Relaxed surfaces of Mn4Ni15Pd (P4/mmm)

Miller indices refer to the conventional cell with roughly a = 3.6 Å, c = 18.0 Å. A slab's termination, or an adsorbate's site, needn't be the most stable one. Unless it was free, the lattice is the bulk crystal's, which may come from another functional.

A (115) slab (16 Mn, 60 Ni and 4 Pd atoms, net moment 98.4 μB), relaxed in RPBE:
80
Lattice="5.1249 0 0 2.5625 22.1987 0 0 0 20.6384" pbc="T T F"
Mn 2.562 1.486 7.13
Mn 5.125 5.903 7.116
Mn 2.562 10.325 7.093
Pd 5.125 14.804 7.052
Mn 2.562 19.266 7.14
Ni 2.562 5.913 7.244
Ni 1.277 8.118 7.239
Ni 3.848 8.118 7.239
Ni 5.125 10.336 7.229
Ni 3.863 12.527 7.215
Ni 6.387 12.527 7.215
Ni 2.562 14.863 7.225
Ni 5.125 1.489 7.256
Ni 1.278 3.693 7.25
Ni 3.847 3.693 7.25
Ni 3.842 17.052 7.26
Ni 6.408 17.052 7.26
Ni 5.125 19.257 7.267
Ni 3.85 21.472 7.261
Ni 6.4 21.472 7.261
Ni 1.295 11.045 9.239
Ni 3.83 11.045 9.239
Ni 2.562 0.023 9.276
Mn 5.125 0.012 9.297
Ni 1.293 2.216 9.272
Ni 3.832 2.216 9.272
Mn 2.562 4.432 9.284
Ni 5.125 4.446 9.268
Ni 1.27 6.636 9.259
Ni 3.855 6.636 9.259
Mn 5.125 8.847 9.283
Ni 2.562 8.861 9.255
Pd 2.562 13.319 9.281
Ni 5.125 13.355 9.261
Ni 3.855 15.585 9.292
Ni 6.394 15.585 9.292
Ni 2.562 17.803 9.279
Mn 5.125 17.796 9.312
Ni 3.834 19.995 9.283
Ni 6.416 19.995 9.283
Mn 5.125 2.96 11.342
Mn 2.562 7.375 11.327
Ni 1.293 9.585 11.346
Ni 3.832 9.585 11.346
Ni 1.293 0.756 11.366
Ni 3.832 0.756 11.366
Ni 2.562 2.949 11.362
Ni 1.272 5.175 11.355
Ni 3.853 5.175 11.355
Ni 5.125 7.368 11.36
Ni 2.562 11.816 11.378
Pd 5.125 11.851 11.357
Ni 3.857 14.126 11.4
Ni 6.393 14.126 11.4
Mn 2.562 16.324 11.355
Ni 5.125 16.31 11.384
Ni 3.832 18.535 11.379
Ni 6.418 18.535 11.379
Ni 2.562 20.725 11.371
Mn 5.125 20.738 11.355
Ni 5.125 1.483 13.383
Ni 1.287 3.699 13.378
Ni 3.838 3.699 13.378
Ni 2.562 5.914 13.371
Ni 1.28 8.118 13.378
Ni 3.845 8.118 13.378
Ni 5.125 10.308 13.414
Ni 3.824 12.644 13.423
Ni 6.425 12.644 13.423
Ni 2.562 14.834 13.409
Ni 3.84 17.053 13.399
Ni 6.41 17.053 13.399
Ni 5.125 19.257 13.395
Ni 3.84 21.478 13.388
Ni 6.41 21.478 13.388
Mn 2.562 1.486 13.508
Mn 5.125 5.905 13.499
Mn 5.125 14.845 13.545
Mn 2.562 19.268 13.522
Pd 2.562 10.367 13.586

A (115) slab with H added as an adsorbate (1 H, 16 Mn, 60 Ni and 4 Pd atoms, net moment 97.8 μB), relaxed in RPBE with the first 40 atoms held:
81
Lattice="5.1249 0 0 2.5625 22.1987 0 0 0 20.6384" pbc="T T F"
Mn 2.562 10.325 5.843
Pd 5.125 14.804 5.802
Mn 2.562 1.486 5.88
Mn 5.125 5.903 5.866
Mn 2.562 19.266 5.89
Ni 5.125 1.489 6.006
Ni 1.278 3.693 6
Ni 3.847 3.693 6
Ni 2.562 5.913 5.994
Ni 1.277 8.118 5.989
Ni 3.848 8.118 5.989
Ni 5.125 10.336 5.979
Ni 3.863 12.527 5.965
Ni 6.387 12.527 5.965
Ni 2.562 14.863 5.975
Ni 3.842 17.052 6.01
Ni 6.408 17.052 6.01
Ni 5.125 19.257 6.017
Ni 3.85 21.472 6.011
Ni 6.4 21.472 6.011
Ni 2.562 0.023 8.026
Mn 5.125 0.012 8.047
Ni 1.293 2.216 8.022
Ni 3.832 2.216 8.022
Mn 2.562 4.432 8.034
Ni 5.125 4.446 8.018
Ni 1.27 6.636 8.009
Ni 3.855 6.636 8.009
Mn 5.125 8.847 8.033
Ni 2.562 8.861 8.005
Ni 1.295 11.045 7.989
Ni 3.83 11.045 7.989
Pd 2.562 13.319 8.031
Ni 5.125 13.355 8.011
Ni 3.855 15.585 8.042
Ni 6.394 15.585 8.042
Ni 2.562 17.803 8.029
Ni 3.834 19.995 8.033
Ni 6.416 19.995 8.033
Mn 5.125 17.796 8.062
Ni 1.293 0.757 10.115
Ni 3.832 0.757 10.115
Ni 2.562 2.949 10.111
Mn 5.125 2.96 10.09
Ni 1.271 5.175 10.104
Ni 3.854 5.175 10.104
Mn 2.562 7.377 10.074
Ni 5.125 7.367 10.107
Ni 1.29 9.587 10.089
Ni 3.835 9.587 10.089
Ni 2.562 11.816 10.122
Pd 5.125 11.863 10.125
Ni 3.856 14.131 10.14
Ni 6.394 14.131 10.14
Mn 2.562 16.32 10.111
Ni 5.125 16.315 10.13
Ni 3.831 18.536 10.126
Ni 6.419 18.536 10.126
Ni 2.562 20.727 10.119
Mn 5.125 20.739 10.103
Ni 5.125 1.484 12.129
Ni 1.287 3.698 12.125
Ni 3.838 3.698 12.125
Ni 2.562 5.911 12.117
Ni 1.277 8.109 12.126
Ni 3.848 8.109 12.126
Ni 3.839 17.064 12.143
Ni 6.41 17.064 12.143
Ni 5.125 19.262 12.14
Ni 3.841 21.481 12.135
Ni 6.409 21.481 12.135
Mn 5.125 5.901 12.248
Ni 5.125 10.302 12.157
Ni 3.83 12.644 12.193
Ni 6.42 12.644 12.193
Ni 2.562 14.854 12.19
Mn 2.562 1.488 12.257
Pd 2.562 10.342 12.321
Mn 5.125 14.86 12.284
Mn 2.562 19.273 12.269
H 2.562 13.357 13.091

A (115) slab with H added as an adsorbate (1 H, 16 Mn, 60 Ni and 4 Pd atoms, net moment 97.7 μB), relaxed in RPBE with the first 40 atoms held:
81
Lattice="5.1249 0 0 2.5625 22.1987 0 0 0 20.6384" pbc="T T F"
Mn 2.562 10.325 5.843
Pd 5.125 14.804 5.802
Mn 2.562 1.486 5.88
Mn 5.125 5.903 5.866
Mn 2.562 19.266 5.89
Ni 5.125 1.489 6.006
Ni 1.278 3.693 6
Ni 3.847 3.693 6
Ni 2.562 5.913 5.994
Ni 1.277 8.118 5.989
Ni 3.848 8.118 5.989
Ni 5.125 10.336 5.979
Ni 3.863 12.527 5.965
Ni 6.387 12.527 5.965
Ni 2.562 14.863 5.975
Ni 3.842 17.052 6.01
Ni 6.408 17.052 6.01
Ni 5.125 19.257 6.017
Ni 3.85 21.472 6.011
Ni 6.4 21.472 6.011
Ni 2.562 0.023 8.026
Mn 5.125 0.012 8.047
Ni 1.293 2.216 8.022
Ni 3.832 2.216 8.022
Mn 2.562 4.432 8.034
Ni 5.125 4.446 8.018
Ni 1.27 6.636 8.009
Ni 3.855 6.636 8.009
Mn 5.125 8.847 8.033
Ni 2.562 8.861 8.005
Ni 1.295 11.045 7.989
Ni 3.83 11.045 7.989
Pd 2.562 13.319 8.031
Ni 5.125 13.355 8.011
Ni 3.855 15.585 8.042
Ni 6.394 15.585 8.042
Ni 2.562 17.803 8.029
Ni 3.834 19.995 8.033
Ni 6.416 19.995 8.033
Mn 5.125 17.796 8.062
Ni 1.293 0.756 10.115
Ni 3.832 0.756 10.115
Ni 2.562 2.947 10.108
Mn 5.125 2.96 10.09
Ni 1.274 5.172 10.103
Ni 3.851 5.172 10.103
Mn 2.562 7.372 10.072
Ni 5.125 7.37 10.11
Ni 1.292 9.582 10.095
Ni 3.833 9.582 10.095
Ni 2.562 11.816 10.125
Pd 5.125 11.848 10.108
Ni 3.859 14.128 10.148
Ni 6.391 14.128 10.148
Mn 2.562 16.325 10.102
Ni 5.125 16.312 10.133
Ni 3.832 18.535 10.128
Ni 6.418 18.535 10.128
Ni 2.562 20.726 10.12
Mn 5.125 20.738 10.103
Ni 5.125 1.482 12.129
Ni 1.292 3.694 12.12
Ni 3.833 3.694 12.12
Ni 2.562 5.912 12.146
Ni 3.839 17.057 12.146
Ni 6.411 17.057 12.146
Ni 5.125 19.259 12.142
Ni 3.841 21.477 12.135
Ni 6.409 21.477 12.135
Mn 5.125 5.893 12.239
Ni 1.282 8.116 12.157
Ni 3.843 8.116 12.157
Ni 5.125 10.293 12.155
Ni 3.826 12.657 12.17
Ni 6.424 12.657 12.17
Ni 2.562 14.843 12.156
Mn 2.562 1.484 12.258
Pd 2.562 10.397 12.325
Mn 5.125 14.854 12.294
Mn 2.562 19.271 12.271
H 2.562 7.363 13.037

A (115) slab with H added as an adsorbate (1 H, 16 Mn, 60 Ni and 4 Pd atoms, net moment 97.8 μB), relaxed in RPBE with the first 40 atoms held:
81
Lattice="5.1249 0 0 2.5625 22.1987 0 0 0 20.6384" pbc="T T F"
Mn 2.562 10.325 5.843
Pd 5.125 14.804 5.802
Mn 2.562 1.486 5.88
Mn 5.125 5.903 5.866
Mn 2.562 19.266 5.89
Ni 5.125 1.489 6.006
Ni 1.278 3.693 6
Ni 3.847 3.693 6
Ni 2.562 5.913 5.994
Ni 1.277 8.118 5.989
Ni 3.848 8.118 5.989
Ni 5.125 10.336 5.979
Ni 3.863 12.527 5.965
Ni 6.387 12.527 5.965
Ni 2.562 14.863 5.975
Ni 3.842 17.052 6.01
Ni 6.408 17.052 6.01
Ni 5.125 19.257 6.017
Ni 3.85 21.472 6.011
Ni 6.4 21.472 6.011
Ni 2.562 0.023 8.026
Mn 5.125 0.012 8.047
Ni 1.293 2.216 8.022
Ni 3.832 2.216 8.022
Mn 2.562 4.432 8.034
Ni 5.125 4.446 8.018
Ni 1.27 6.636 8.009
Ni 3.855 6.636 8.009
Mn 5.125 8.847 8.033
Ni 2.562 8.861 8.005
Ni 1.295 11.045 7.989
Ni 3.83 11.045 7.989
Pd 2.562 13.319 8.031
Ni 5.125 13.355 8.011
Ni 3.855 15.585 8.042
Ni 6.394 15.585 8.042
Ni 2.562 17.803 8.029
Ni 3.834 19.995 8.033
Ni 6.416 19.995 8.033
Mn 5.125 17.796 8.062
Ni 1.293 0.758 10.115
Ni 3.832 0.758 10.115
Ni 2.562 2.95 10.111
Mn 5.125 2.96 10.09
Ni 1.271 5.176 10.104
Ni 3.854 5.176 10.104
Mn 2.562 7.374 10.072
Ni 5.125 7.369 10.108
Ni 1.296 9.589 10.09
Ni 3.829 9.589 10.09
Pd 5.125 11.851 10.107
Ni 3.857 14.127 10.145
Ni 6.393 14.127 10.145
Mn 2.562 16.327 10.102
Ni 5.125 16.312 10.136
Ni 3.831 18.538 10.128
Ni 6.419 18.538 10.128
Ni 2.562 20.728 10.119
Mn 5.125 20.741 10.103
Ni 2.562 11.837 10.152
Ni 5.125 1.485 12.13
Ni 1.287 3.698 12.125
Ni 3.838 3.698 12.125
Ni 2.562 5.911 12.117
Ni 1.282 8.109 12.125
Ni 3.843 8.109 12.125
Ni 5.125 10.28 12.149
Ni 3.842 17.063 12.144
Ni 6.408 17.063 12.144
Ni 5.125 19.264 12.142
Ni 3.841 21.481 12.135
Ni 6.409 21.481 12.135
Mn 5.125 5.904 12.248
Ni 3.818 12.657 12.211
Ni 6.432 12.657 12.211
Ni 2.562 14.861 12.152
Mn 2.562 1.488 12.257
Pd 2.562 10.36 12.325
Mn 5.125 14.86 12.286
Mn 2.562 19.276 12.271
H 5.125 13.135 13.154

A (115) slab with CO added as an adsorbate (1 C, 16 Mn, 60 Ni, 1 O and 4 Pd atoms, net moment 97.2 μB), relaxed in RPBE with the first 40 atoms held:
82
Lattice="5.1249 0 0 2.5625 22.1987 0 0 0 20.6384" pbc="T T F"
Mn 2.562 10.325 5.843
Pd 5.125 14.804 5.802
Mn 2.562 1.486 5.88
Mn 5.125 5.903 5.866
Mn 2.562 19.266 5.89
Ni 5.125 1.489 6.006
Ni 1.278 3.693 6
Ni 3.847 3.693 6
Ni 2.562 5.913 5.994
Ni 1.277 8.118 5.989
Ni 3.848 8.118 5.989
Ni 5.125 10.336 5.979
Ni 3.863 12.527 5.965
Ni 6.387 12.527 5.965
Ni 2.562 14.863 5.975
Ni 3.842 17.052 6.01
Ni 6.408 17.052 6.01
Ni 5.125 19.257 6.017
Ni 3.85 21.472 6.011
Ni 6.4 21.472 6.011
Ni 2.562 0.023 8.026
Mn 5.125 0.012 8.047
Ni 1.293 2.216 8.022
Ni 3.832 2.216 8.022
Mn 2.562 4.432 8.034
Ni 5.125 4.446 8.018
Ni 1.27 6.636 8.009
Ni 3.855 6.636 8.009
Mn 5.125 8.847 8.033
Ni 2.562 8.861 8.005
Ni 1.295 11.045 7.989
Ni 3.83 11.045 7.989
Pd 2.562 13.319 8.031
Ni 5.125 13.355 8.011
Ni 3.855 15.585 8.042
Ni 6.394 15.585 8.042
Ni 2.562 17.803 8.029
Ni 3.834 19.995 8.033
Ni 6.416 19.995 8.033
Mn 5.125 17.796 8.062
Ni 1.293 0.761 10.115
Ni 3.832 0.761 10.115
Ni 2.562 2.953 10.111
Mn 5.125 2.964 10.089
Ni 1.271 5.179 10.104
Ni 3.854 5.179 10.104
Mn 2.562 7.378 10.07
Ni 5.125 7.372 10.107
Ni 1.296 9.597 10.09
Ni 3.829 9.597 10.09
Pd 5.125 11.856 10.102
Ni 3.858 14.129 10.143
Ni 6.392 14.129 10.143
Mn 2.562 16.326 10.107
Ni 5.125 16.32 10.132
Ni 3.831 18.542 10.126
Ni 6.419 18.542 10.126
Ni 2.562 20.732 10.119
Mn 5.125 20.745 10.102
Ni 2.562 11.85 10.166
Ni 5.125 1.491 12.129
Ni 1.287 3.703 12.124
Ni 3.838 3.703 12.124
Ni 2.562 5.914 12.115
Ni 1.284 8.111 12.123
Ni 3.841 8.111 12.123
Ni 5.125 10.268 12.143
Ni 3.839 17.076 12.144
Ni 6.411 17.076 12.144
Ni 5.125 19.272 12.141
Ni 3.841 21.489 12.135
Ni 6.408 21.489 12.135
Mn 5.125 5.909 12.249
Ni 2.562 14.865 12.155
Mn 2.562 1.495 12.258
Pd 2.562 10.367 12.321
Ni 3.849 12.661 12.274
Ni 6.401 12.661 12.274
Mn 5.125 14.894 12.274
Mn 2.562 19.288 12.272
C 5.125 12.811 13.667
O 5.125 12.821 14.854

A (115) slab with CO added as an adsorbate (1 C, 16 Mn, 60 Ni, 1 O and 4 Pd atoms, net moment 97.2 μB), relaxed in RPBE with the first 40 atoms held:
82
Lattice="5.1249 0 0 2.5625 22.1987 0 0 0 20.6384" pbc="T T F"
Mn 2.562 10.325 5.843
Pd 5.125 14.804 5.802
Mn 2.562 1.486 5.88
Mn 5.125 5.903 5.866
Mn 2.562 19.266 5.89
Ni 5.125 1.489 6.006
Ni 1.278 3.693 6
Ni 3.847 3.693 6
Ni 2.562 5.913 5.994
Ni 1.277 8.118 5.989
Ni 3.848 8.118 5.989
Ni 5.125 10.336 5.979
Ni 3.863 12.527 5.965
Ni 6.387 12.527 5.965
Ni 2.562 14.863 5.975
Ni 3.842 17.052 6.01
Ni 6.408 17.052 6.01
Ni 5.125 19.257 6.017
Ni 3.85 21.472 6.011
Ni 6.4 21.472 6.011
Ni 2.562 0.023 8.026
Mn 5.125 0.012 8.047
Ni 1.293 2.216 8.022
Ni 3.832 2.216 8.022
Mn 2.562 4.432 8.034
Ni 5.125 4.446 8.018
Ni 1.27 6.636 8.009
Ni 3.855 6.636 8.009
Mn 5.125 8.847 8.033
Ni 2.562 8.861 8.005
Ni 1.295 11.045 7.989
Ni 3.83 11.045 7.989
Pd 2.562 13.319 8.031
Ni 5.125 13.355 8.011
Ni 3.855 15.585 8.042
Ni 6.394 15.585 8.042
Ni 2.562 17.803 8.029
Ni 3.834 19.995 8.033
Ni 6.416 19.995 8.033
Mn 5.125 17.796 8.062
Ni 1.294 0.757 10.115
Ni 3.832 0.757 10.115
Ni 2.563 2.949 10.111
Mn 5.125 2.96 10.09
Ni 1.272 5.175 10.104
Ni 3.854 5.175 10.104
Mn 2.563 7.378 10.073
Ni 5.125 7.365 10.106
Ni 1.287 9.59 10.088
Ni 3.838 9.59 10.089
Ni 2.563 11.818 10.116
Pd 5.126 11.868 10.139
Ni 3.852 14.131 10.135
Ni 6.399 14.131 10.134
Mn 2.562 16.321 10.11
Ni 5.125 16.318 10.128
Ni 3.831 18.536 10.125
Ni 6.419 18.536 10.125
Ni 2.563 20.727 10.119
Mn 5.125 20.739 10.103
Ni 5.125 1.483 12.129
Ni 1.288 3.695 12.124
Ni 3.838 3.695 12.125
Ni 2.563 5.909 12.116
Ni 1.276 8.103 12.123
Ni 3.85 8.103 12.123
Ni 3.836 17.063 12.143
Ni 6.414 17.064 12.144
Ni 5.125 19.259 12.14
Ni 3.841 21.48 12.135
Ni 6.409 21.48 12.135
Mn 5.125 5.897 12.249
Ni 5.126 10.298 12.158
Ni 3.821 12.654 12.235
Ni 6.428 12.653 12.237
Ni 2.563 14.844 12.23
Mn 2.563 1.486 12.258
Pd 2.564 10.33 12.309
Mn 5.126 14.873 12.267
Mn 2.563 19.276 12.27
C 2.56 13.32 13.553
O 2.562 13.376 14.746
